Relaxed structures: P6/mmm La10Si8O3(10-10) on Fm-3m Al(110)

2 cells of La10Si8O3(10-10) on 9 of Al(110), with [0001] along [3-3-2]; the film is strained by +1.4% and −2.7% in the plane and +0.6% along its normal. The learned potential PET-MAD placed the film on the substrate, for up to three pairs of terminations. DFT then relaxed up to 6 Å on each side of the interface, with the rest of the substrate held and the rest of the film rigid, and the same atoms of each slab alone.

The interface (81 Al, 40 La, 12 O and 32 Si atoms), relaxed in r2SCAN+rVV10:
165
Lattice="8.4381 3.9777 0 -8.4381 7.9555 0 0 0 44.8" pbc="T T F"
Al 0 0.001 7.127
Al -2.813 3.978 7.127
Al 0 3.978 7.127
Al 2.812 3.978 7.127
Al 5.625 3.978 7.127
Al -5.626 7.956 7.127
Al -2.813 7.956 7.127
Al 0 7.956 7.127
Al 2.812 7.956 7.127
Al -1.407 1.988 8.447
Al 1.405 1.988 8.447
Al 4.218 1.988 8.447
Al -4.22 5.965 8.447
Al -1.407 5.965 8.447
Al 1.405 5.965 8.447
Al 4.218 5.965 8.447
Al -1.407 9.943 8.447
Al 1.405 9.943 8.447
Al -2.812 3.976 9.919
Al 0.001 3.976 9.919
Al 2.814 3.976 9.919
Al 5.627 3.976 9.919
Al -8.437 7.954 9.919
Al -5.624 7.954 9.919
Al -2.812 7.954 9.919
Al 0.001 7.954 9.919
Al 2.814 7.954 9.919
Al -1.405 1.987 11.289
Al 1.407 1.987 11.289
Al -4.218 5.965 11.289
Al -1.405 5.965 11.289
Al 1.407 5.965 11.289
Al 4.22 5.965 11.289
Al -4.218 9.943 11.289
Al -1.405 9.943 11.289
Al 1.407 9.943 11.289
Al 0 0 12.729
Al -2.813 3.978 12.729
Al 0 3.978 12.729
Al 2.813 3.978 12.729
Al 5.625 3.978 12.729
Al -5.625 7.956 12.729
Al -2.813 7.956 12.729
Al 0 7.956 12.729
Al 2.813 7.955 12.729
Al 4.217 5.967 14.127
Al -1.421 9.949 14.138
Al 1.418 9.939 14.139
Al -1.397 1.995 14.204
Al 1.376 2.002 14.221
Al -4.213 5.976 14.157
Al -1.379 5.954 14.222
Al 1.394 5.963 14.204
Al -4.227 9.935 14.156
Al -2.764 3.974 15.501
Al 2.757 3.983 15.501
Al 5.57 3.938 15.567
Al -2.824 7.94 15.596
Al -5.621 7.969 15.594
Al -0.021 7.979 15.581
Al 2.862 7.996 15.568
Al 0.013 11.912 15.58
Al -0.004 3.98 15.851
Al 4.216 5.966 16.86
Al -1.491 9.902 16.884
Al 1.48 9.989 16.885
Al 4.024 1.931 17.031
Al -4.037 6.025 17.038
Al -1.369 1.7 17.135
Al 1.359 6.259 17.136
Al 1.342 1.954 17.298
Al -1.352 6.005 17.304
Al -2.709 3.696 18.089
Al 2.697 4.263 18.09
Al 5.473 3.641 18.409
Al -0.012 8.319 18.41
Al 2.949 8.285 18.41
Al -0.003 11.577 18.407
Al -5.539 7.635 18.67
Al -2.924 8.276 18.662
Al -0.009 3.975 18.805
La -1.529 1.461 20.437
La 2.901 2.639 20.437
La -2.939 5.315 20.436
La 1.493 6.495 20.439
Si -6.024 5.748 20.64
Si -7.117 7.907 20.627
Si -1.358 8.002 20.622
Si -2.452 10.16 20.642
Si -0.017 3.976 21.525
Si 4.201 5.963 21.878
La -4.24 7.953 22.592
La -0.02 9.943 22.64
La 0.968 1.527 23.266
La 5.242 3.486 23.266
La -1.009 6.425 23.263
La 3.156 8.442 23.265
O 3.193 2.291 23.432
O -3.232 5.655 23.432
O 7.38 4.407 23.664
O 1.021 7.515 23.662
La -2.137 2.972 24.13
La 2.098 4.98 24.13
Si -6.341 6.992 24.936
Si -2.136 8.911 24.936
Si 0.443 2.89 25.998
Si 4.662 4.879 25.998
Si -0.48 5.063 25.995
Si 3.739 7.052 25.995
La 3.423 1.858 26.083
La 7.643 3.847 26.083
La -3.464 6.091 26.083
La 0.755 8.08 26.083
Si 0.898 1.839 28.076
La -2.128 2.979 28.078
Si 5.117 3.827 28.076
La 2.091 4.968 28.078
Si -0.939 6.108 28.081
La -6.347 6.956 28.076
O -4.24 7.955 28.079
Si 3.281 8.097 28.081
La -2.128 8.945 28.076
O -0.021 9.943 28.079
La 3.425 1.853 30.073
La 7.644 3.842 30.073
La -3.468 6.094 30.073
La 0.751 8.083 30.073
Si 0.442 2.886 30.16
Si 4.661 4.875 30.16
Si -0.479 5.06 30.162
Si 3.74 7.048 30.162
Si -6.348 6.956 31.239
Si -2.129 8.945 31.239
La -2.13 2.978 32.094
La 2.09 4.966 32.094
La 1.036 1.487 32.845
O 3.141 2.488 32.84
La 5.255 3.476 32.845
O 7.36 4.477 32.84
La -1.074 6.456 32.847
La 3.145 8.445 32.847
O -3.187 5.469 32.851
O 1.032 7.457 32.851
La -4.24 7.947 33.604
La -0.021 9.936 33.604
Si -0.022 3.971 34.482
Si 4.197 5.96 34.482
Si -5.889 5.857 35.549
Si -1.67 7.846 35.549
Si -6.805 8.042 35.54
Si -2.586 10.03 35.54
La 2.861 3.163 35.669
La -2.9 4.786 35.67
La 7.08 5.152 35.669
La 1.319 6.775 35.67
O -2.133 2.974 37.16
O 2.087 4.963 37.16
La -4.236 7.951 37.507
La -0.017 9.939 37.507
Si 1.225 1.072 37.611
Si 5.444 3.061 37.611
Si -1.26 6.87 37.62
Si 2.959 8.859 37.62
La -0.015 3.974 37.746
La 4.204 5.963 37.746

The strained slab of P6/mmm La10Si8O3(10-10) alone (40 La, 12 O and 32 Si atoms), relaxed in r2SCAN+rVV10:
84
Lattice="8.4381 3.9777 0 -8.4381 7.9555 0 0 0 30.24" pbc="T T F"
La 2.873 3.076 6.544
La -2.915 4.872 6.542
La 7.092 5.065 6.544
La 1.304 6.861 6.542
Si -5.899 5.873 6.569
Si -1.68 7.862 6.569
Si -6.8 8.041 6.573
Si -2.581 10.03 6.573
Si -0.021 3.974 7.406
Si 4.198 5.962 7.406
La -4.24 7.953 8.321
La -0.021 9.942 8.321
O 3.045 2.732 8.986
O 7.264 4.721 8.986
O -3.087 5.217 8.983
O 1.132 7.205 8.983
La 1.062 1.463 9.224
La 5.281 3.451 9.224
La -1.104 6.486 9.221
La 3.115 8.475 9.221
La -2.13 2.981 9.932
La 2.089 4.97 9.932
Si -6.349 6.957 10.854
Si -2.13 8.946 10.854
Si 0.442 2.892 11.929
Si 4.661 4.88 11.929
Si -0.482 5.064 11.926
Si 3.737 7.053 11.926
La 3.422 1.859 12.014
La 7.641 3.848 12.014
La -3.465 6.092 12.014
La 0.754 8.081 12.014
Si 0.896 1.84 14.008
La -2.13 2.981 14.01
Si 5.115 3.829 14.008
La 2.089 4.97 14.01
Si -0.94 6.109 14.013
La -6.349 6.957 14.007
O -4.241 7.956 14.01
Si 3.279 8.098 14.013
La -2.13 8.946 14.007
O -0.022 9.945 14.01
La 3.424 1.854 16.004
La 7.643 3.843 16.004
La -3.469 6.095 16.005
La 0.75 8.084 16.005
Si 0.44 2.888 16.092
Si 4.659 4.877 16.092
Si -0.481 5.061 16.093
Si 3.738 7.05 16.093
Si -6.349 6.957 17.171
Si -2.13 8.946 17.171
La -2.131 2.979 18.025
La 2.088 4.968 18.025
La 1.034 1.488 18.776
O 3.139 2.489 18.772
La 5.253 3.477 18.776
O 7.358 4.478 18.772
O -3.189 5.47 18.782
La -1.076 6.457 18.778
O 1.03 7.459 18.782
La 3.143 8.446 18.778
La -4.242 7.948 19.535
La -0.023 9.937 19.535
Si -0.024 3.972 20.414
Si 4.195 5.961 20.414
Si -5.891 5.858 21.48
Si -1.672 7.847 21.48
Si -6.807 8.043 21.472
Si -2.587 10.032 21.472
La 2.86 3.165 21.601
La -2.902 4.787 21.601
La 7.079 5.154 21.601
La 1.317 6.776 21.601
O -2.134 2.975 23.091
O 2.085 4.964 23.091
La -4.238 7.952 23.438
La -0.019 9.941 23.438
Si 1.224 1.073 23.542
Si 5.443 3.062 23.542
Si -1.262 6.871 23.551
Si 2.957 8.86 23.551
La -0.017 3.975 23.677
La 4.202 5.964 23.677

The interface (81 Al, 40 La, 12 O and 32 Si atoms), relaxed in r2SCAN+rVV10:
165
Lattice="8.4381 3.9777 0 -8.4381 7.9555 0 0 0 44.8" pbc="T T F"
Al 0 0.001 6.629
Al -2.813 3.978 6.629
Al 0 3.978 6.629
Al 2.812 3.978 6.629
Al 5.625 3.978 6.629
Al -5.626 7.956 6.629
Al -2.813 7.956 6.629
Al 0 7.956 6.629
Al 2.812 7.956 6.629
Al -1.407 1.988 7.948
Al 1.405 1.988 7.948
Al 4.218 1.988 7.948
Al -4.22 5.965 7.948
Al -1.407 5.965 7.948
Al 1.405 5.965 7.948
Al 4.218 5.965 7.948
Al -1.407 9.943 7.948
Al 1.405 9.943 7.948
Al -2.812 3.976 9.421
Al 0.001 3.976 9.421
Al 2.814 3.976 9.421
Al 5.627 3.976 9.421
Al -8.437 7.954 9.421
Al -5.624 7.954 9.421
Al -2.812 7.954 9.421
Al 0.001 7.954 9.421
Al 2.814 7.954 9.421
Al -1.405 1.987 10.79
Al 1.407 1.987 10.79
Al -4.218 5.965 10.79
Al -1.405 5.965 10.79
Al 1.407 5.965 10.79
Al 4.22 5.965 10.79
Al -4.218 9.943 10.79
Al -1.405 9.943 10.79
Al 1.407 9.943 10.79
Al 0 0 12.231
Al -2.813 3.978 12.231
Al 0 3.978 12.231
Al 2.813 3.978 12.231
Al 5.625 3.978 12.231
Al -5.625 7.956 12.231
Al -2.813 7.956 12.231
Al 0 7.956 12.231
Al 2.813 7.955 12.231
Al 1.413 1.996 13.582
Al -1.398 1.984 13.688
Al 4.249 2.009 13.694
Al -4.22 5.932 13.664
Al -1.448 5.982 13.661
Al 1.404 6 13.666
Al 4.219 5.978 13.693
Al -1.426 9.944 13.714
Al 1.396 9.922 13.682
Al -5.623 7.934 14.953
Al -0.056 7.925 15.039
Al -2.826 3.88 15.106
Al 0.03 4.008 15.07
Al 2.845 4.047 15.077
Al 8.419 3.978 15.142
Al 5.652 4.122 15.22
Al 2.752 7.895 15.206
Al -2.847 7.995 15.317
Al 1.507 2.029 16.239
Al -1.458 5.809 16.442
Al -4.259 5.88 16.373
Al 1.314 9.926 16.502
Al 4.273 2.201 16.572
Al 1.33 5.909 16.603
Al 4.153 5.986 16.646
Al -1.457 10.025 16.603
Al -1.198 2.162 16.663
Al -5.488 8.055 17.537
Al -0.293 7.865 17.76
Al -8.344 7.956 17.936
Al 5.672 4.239 18.108
Al -0.348 4.392 18.636
Al -2.696 3.07 18.665
La 2.685 8.05 18.722
Al 1.231 2.303 18.779
Al 2.489 4.823 18.877
La -2.912 6.548 19.169
Al 3.827 2.563 19.381
O -0.747 7.765 19.517
O -4.895 5.706 20.078
La -1.516 9.97 20.109
La -6.053 7.792 20.458
Si -1.728 4.096 20.882
Si 2.502 6.026 21.095
La 5.391 5.134 21.422
La 1.199 3.173 21.812
La -0.355 6.975 21.834
Si 4.167 2.157 21.946
Si -3.316 7.985 22.046
Si -0.154 0.146 22.066
La -4.641 4.931 22.224
Si 0.762 9.895 22.151
Si 3.66 3.248 24.035
La -1.724 4.081 24.01
Si -0.605 1.273 24.078
La 2.493 6.055 24.075
Si -2.901 6.937 24.109
La -5.972 8.077 24.092
La -1.78 10.069 24.064
Si 1.253 8.853 24.162
O 0.349 5.097 24.526
O 4.533 7.244 24.52
La 1.122 3.246 26.093
La -4.642 4.971 26.093
La 5.341 5.235 26.093
La -0.423 6.96 26.093
Si -0.108 0.222 26.182
Si 4.111 2.211 26.182
Si -3.406 7.994 26.18
Si 0.813 9.982 26.18
Si -1.758 4.107 27.259
Si 2.461 6.096 27.259
La -5.978 8.085 28.114
La -1.759 10.073 28.114
La -0.704 1.619 28.867
O 1.403 2.62 28.871
La 3.516 3.608 28.867
O 5.622 4.609 28.871
O -4.926 5.606 28.86
La -2.813 6.594 28.865
O -0.707 7.595 28.86
La 1.406 8.583 28.865
La 0.35 5.103 29.617
La 4.569 7.092 29.617
Si -3.865 9.081 30.472
Si 0.354 11.069 30.472
La 1.685 1.993 31.639
Si -1.295 3.025 31.553
La 5.904 3.982 31.639
Si 2.924 5.014 31.553
Si -2.219 5.198 31.55
La -5.202 6.226 31.638
Si 2 7.186 31.55
La -0.983 8.215 31.638
La -3.852 9.052 33.517
La 0.367 11.041 33.517
Si -0.836 1.941 33.598
Si 3.383 3.93 33.598
La 0.352 5.096 33.642
La 4.571 7.084 33.642
O -5.938 8.01 33.557
O -1.719 9.998 33.557
Si -2.651 6.206 33.696
Si 1.568 8.195 33.696
La 1.711 1.93 35.528
La 5.929 3.918 35.528
Si -1.288 2.969 35.725
Si 2.931 4.957 35.725
La -5.198 6.31 35.652
La -0.979 8.298 35.652
Si -2.231 5.165 35.836
Si 1.988 7.154 35.836
Si -3.852 9.091 36.553
Si 0.367 11.08 36.553
La 0.414 4.861 37.478
La 4.633 6.85 37.478
O 1.337 2.822 38.118
O 5.556 4.811 38.118
La -0.534 1.29 38.276
La 3.685 3.279 38.276

The strained slab of P6/mmm La10Si8O3(10-10) alone (40 La, 12 O and 32 Si atoms), relaxed in r2SCAN+rVV10:
84
Lattice="8.4381 3.9777 0 -8.4381 7.9555 0 0 0 32" pbc="T T F"
La -2.659 6.268 6.516
La 1.56 8.256 6.516
O -4.99 5.773 6.85
O -0.771 7.762 6.851
La -5.932 7.862 7.395
La -1.713 9.851 7.395
Si -1.771 4.173 8.291
Si 2.448 6.161 8.291
Si -0.139 0.216 9.057
Si 4.08 2.204 9.057
Si -3.42 7.962 9.137
Si 0.799 9.951 9.137
La 1.111 3.287 9.25
La 5.33 5.275 9.25
La -4.644 4.923 9.298
La -0.425 6.912 9.299
Si -0.57 1.252 11.188
Si 3.649 3.241 11.188
La -5.996 8.077 11.214
La -1.777 10.066 11.214
La -1.773 4.094 11.291
La 2.447 6.083 11.292
Si -2.966 6.932 11.263
Si 1.253 8.92 11.263
O 0.362 5.035 11.378
O 4.58 7.026 11.378
La 1.106 3.24 13.231
La -4.658 4.966 13.23
La 5.325 5.229 13.231
La -0.439 6.955 13.23
Si -0.124 0.217 13.319
Si 4.095 2.206 13.319
Si -3.423 7.988 13.318
Si 0.797 9.977 13.318
Si -1.774 4.102 14.397
Si 2.445 6.091 14.397
La -5.994 8.079 15.251
La -1.775 10.068 15.251
La -0.72 1.614 16.004
O 1.387 2.615 16.008
La 3.499 3.602 16.004
O 5.606 4.604 16.008
O -4.942 5.601 15.998
La -2.829 6.589 16.003
O -0.723 7.59 15.998
La 1.39 8.578 16.003
La 0.334 5.098 16.755
La 4.553 7.087 16.755
Si -3.881 9.075 17.609
Si 0.338 11.064 17.609
Si -1.312 3.02 18.691
Si 2.908 5.009 18.691
Si -2.235 5.192 18.688
Si 1.984 7.181 18.688
La 1.669 1.987 18.776
La 5.888 3.976 18.776
La -5.218 6.221 18.776
La -0.999 8.209 18.776
Si -0.852 1.936 20.736
Si 3.367 3.925 20.736
O -5.954 8.004 20.695
La -3.868 9.047 20.654
O -1.735 9.993 20.695
La 0.351 11.036 20.654
La 0.336 5.09 20.779
Si -2.667 6.201 20.833
La 4.555 7.079 20.779
Si 1.552 8.19 20.833
La 1.694 1.924 22.666
La 5.913 3.913 22.666
La -5.214 6.304 22.789
La -0.995 8.293 22.789
Si -1.304 2.963 22.863
Si 2.915 4.952 22.863
Si -2.247 5.16 22.973
Si 1.972 7.149 22.973
Si -3.868 9.086 23.691
Si 0.351 11.074 23.691
La 0.398 4.856 24.616
La 4.617 6.845 24.616
O 1.321 2.817 25.255
O 5.54 4.806 25.255
La -0.55 1.285 25.413
La 3.669 3.274 25.413

The interface (81 Al, 40 La, 12 O and 32 Si atoms), relaxed in r2SCAN+rVV10:
165
Lattice="8.4381 3.9777 0 -8.4381 7.9555 0 0 0 44.8" pbc="T T F"
Al 0 0.001 7.131
Al -2.813 3.978 7.131
Al 0 3.978 7.131
Al 2.812 3.978 7.131
Al 5.625 3.978 7.131
Al -5.626 7.956 7.131
Al -2.813 7.956 7.131
Al 0 7.956 7.131
Al 2.812 7.956 7.131
Al -1.407 1.988 8.45
Al 1.405 1.988 8.45
Al 4.218 1.988 8.45
Al -4.22 5.965 8.45
Al -1.407 5.965 8.45
Al 1.405 5.965 8.45
Al 4.218 5.965 8.45
Al -1.407 9.943 8.45
Al 1.405 9.943 8.45
Al -2.812 3.976 9.923
Al 0.001 3.976 9.923
Al 2.814 3.976 9.923
Al 5.627 3.976 9.923
Al -8.437 7.954 9.923
Al -5.624 7.954 9.923
Al -2.812 7.954 9.923
Al 0.001 7.954 9.923
Al 2.814 7.954 9.923
Al -1.405 1.987 11.293
Al 1.407 1.987 11.293
Al -4.218 5.965 11.293
Al -1.405 5.965 11.293
Al 1.407 5.965 11.293
Al 4.22 5.965 11.293
Al -4.218 9.943 11.293
Al -1.405 9.943 11.293
Al 1.407 9.943 11.293
Al 0 0 12.733
Al -2.813 3.978 12.733
Al 0 3.978 12.733
Al 2.813 3.978 12.733
Al 5.625 3.978 12.733
Al -5.625 7.956 12.733
Al -2.813 7.956 12.733
Al 0 7.956 12.733
Al 2.813 7.955 12.733
Al -1.399 1.998 14.115
Al 4.209 5.961 14.117
Al 1.41 9.95 14.144
Al 1.402 1.993 14.213
Al 4.209 1.991 14.204
Al -4.224 5.989 14.162
Al -1.392 5.978 14.214
Al 1.422 5.966 14.226
Al -1.401 9.938 14.207
Al 0.007 0.004 15.539
Al -2.768 3.954 15.55
Al 5.584 3.973 15.552
Al -0.022 7.918 15.641
Al -5.598 8.001 15.634
Al -2.83 8.017 15.639
Al 2.763 8.015 15.583
Al 2.801 3.888 15.706
Al 0.068 4.056 15.656
Al -1.257 2.024 16.814
Al 3.994 5.999 16.803
Al -4.009 5.908 16.925
Al 1.308 9.957 16.888
Al -1.536 9.965 17.106
Al -1.354 5.969 17.151
Al 1.479 2.006 17.259
Al 1.389 6.026 17.329
Al 4.169 2.076 17.488
Al 8.348 3.959 18.229
Al 5.552 4.485 18.197
Al -5.487 7.517 18.34
Al -2.922 3.421 18.351
Al -0.148 3.937 18.506
Al 0.017 8.126 18.474
Al 2.885 8.478 18.511
Al -2.768 7.895 18.551
Al 2.804 4.211 18.901
La 1.756 1.046 20.633
Si 4.798 5.766 20.561
La -2.421 10.765 20.564
Si -5.591 6.023 20.694
Si -1.215 7.98 20.73
Si 0.66 3.839 20.845
La -2.463 5.032 20.844
La 1.747 6.819 20.872
O 3.903 1.922 21.455
O 8.082 3.921 21.453
La -1.11 1.698 22.743
La 3.162 3.716 22.776
Si -5.022 5.003 22.815
Si 4.369 6.817 22.766
La -3.817 8.105 22.772
La 0.42 10.113 22.759
Si 0.085 4.83 22.898
Si -0.786 7.016 22.877
Si 1.777 0.942 24.033
Si 5.984 2.934 24.033
La -2.455 4.911 24.772
La 1.776 6.91 24.779
O -1.396 2.441 25.558
La 0.718 3.429 25.563
O 2.823 4.43 25.558
La 4.937 5.418 25.563
La -5.611 6.409 25.565
O -3.505 7.41 25.569
La -1.392 8.398 25.565
O 0.714 9.399 25.569
La 3.881 1.938 26.315
La 8.1 3.927 26.315
Si -0.335 5.915 27.17
Si 3.884 7.904 27.17
Si 1.311 2.032 28.248
Si 5.53 4.021 28.248
La -1.672 3.061 28.336
La 2.547 5.05 28.336
La -3.223 6.783 28.337
Si -6.203 7.815 28.252
La 0.996 8.772 28.337
Si -1.984 9.804 28.252
La 3.882 1.938 30.332
Si 0.853 3.078 30.335
La 8.101 3.927 30.332
O -2.448 4.924 30.332
Si 5.072 5.066 30.335
La -0.337 5.915 30.329
Si -5.749 6.764 30.33
O 1.771 6.913 30.332
La 3.882 7.903 30.329
Si -1.53 8.752 30.33
La -1.676 3.064 32.327
La 2.543 5.053 32.327
La -3.221 6.778 32.327
La 0.998 8.767 32.327
Si 1.313 2.029 32.416
Si 5.532 4.018 32.416
Si -6.205 7.812 32.414
Si -1.986 9.8 32.414
Si -0.342 5.911 33.487
Si 3.877 7.9 33.487
La 3.879 1.933 34.388
La 8.098 3.922 34.388
La 0.679 3.475 35.072
La 4.899 5.464 35.072
La -5.582 6.356 35.069
La -1.363 8.345 35.069
O -3.586 7.601 35.349
O 0.633 9.59 35.349
O -1.319 2.242 35.366
O 2.9 4.231 35.366
La -2.447 4.911 36.05
La 1.772 6.9 36.05
Si 1.767 0.931 36.843
Si 5.986 2.92 36.843
La -1.115 1.83 37.718
La 3.104 3.818 37.718
La -3.786 7.996 37.705
La 0.433 9.984 37.705
Si 0.117 4.812 37.778
Si -5.011 5 37.758
Si 4.337 6.801 37.778
Si -0.792 6.989 37.758

The strained slab of P6/mmm La10Si8O3(10-10) alone (40 La, 12 O and 32 Si atoms), relaxed in r2SCAN+rVV10:
84
Lattice="8.4381 3.9777 0 -8.4381 7.9555 0 0 0 30.24" pbc="T T F"
La 1.766 0.973 6.501
La 5.985 2.962 6.501
Si 0.563 3.839 6.706
La -2.453 4.951 6.74
Si 4.782 5.827 6.706
Si -5.469 6.063 6.707
La 1.767 6.94 6.74
Si -1.25 8.052 6.707
O 3.875 1.967 7.159
O 8.094 3.956 7.159
La -1.11 1.784 8.616
La 3.109 3.772 8.616
La -3.796 8.119 8.617
La 0.423 10.108 8.617
Si 0.093 4.847 8.764
Si -4.999 5.054 8.765
Si 4.312 6.836 8.764
Si -0.779 7.043 8.765
Si 1.766 0.972 9.866
Si 5.985 2.961 9.866
La -2.452 4.948 10.697
La 1.767 6.937 10.697
O -1.401 2.471 11.458
La 0.712 3.459 11.463
O 2.818 4.46 11.458
La 4.931 5.448 11.463
La -5.617 6.439 11.465
O -3.51 7.44 11.469
La -1.398 8.428 11.465
O 0.709 9.429 11.469
La 3.875 1.968 12.215
La 8.095 3.957 12.215
Si -0.34 5.945 13.07
Si 3.879 7.934 13.07
Si 1.306 2.062 14.148
Si 5.525 4.051 14.148
La -1.677 3.091 14.236
La 2.542 5.08 14.236
La -3.229 6.813 14.236
Si -6.209 7.846 14.151
La 0.991 8.802 14.236
Si -1.99 9.834 14.151
La 3.877 1.968 16.232
Si 0.848 3.108 16.235
La 8.096 3.957 16.232
O -2.454 4.954 16.232
Si 5.067 5.096 16.235
La -0.342 5.945 16.229
Si -5.754 6.794 16.23
O 1.766 6.943 16.232
La 3.877 7.933 16.229
Si -1.535 8.783 16.23
La -1.682 3.094 18.227
La 2.538 5.083 18.227
La -3.227 6.808 18.226
La 0.992 8.797 18.226
Si 1.307 2.059 18.316
Si 5.526 4.048 18.316
Si -6.21 7.842 18.314
Si -1.991 9.831 18.314
Si -0.347 5.941 19.387
Si 3.872 7.93 19.387
La 3.874 1.964 20.288
La 8.093 3.952 20.288
La 0.674 3.505 20.971
La 4.893 5.494 20.971
La -5.588 6.386 20.969
La -1.368 8.375 20.969
O -3.591 7.631 21.249
O 0.628 9.62 21.249
O -1.324 2.272 21.266
O 2.895 4.261 21.266
La -2.453 4.941 21.95
La 1.767 6.93 21.95
Si 1.762 0.961 22.742
Si 5.981 2.95 22.742
La -1.12 1.86 23.617
La 3.099 3.848 23.617
La -3.791 8.026 23.605
La 0.428 10.014 23.605
Si 0.112 4.842 23.677
Si -5.016 5.03 23.657
Si 4.331 6.831 23.677
Si -0.797 7.019 23.657
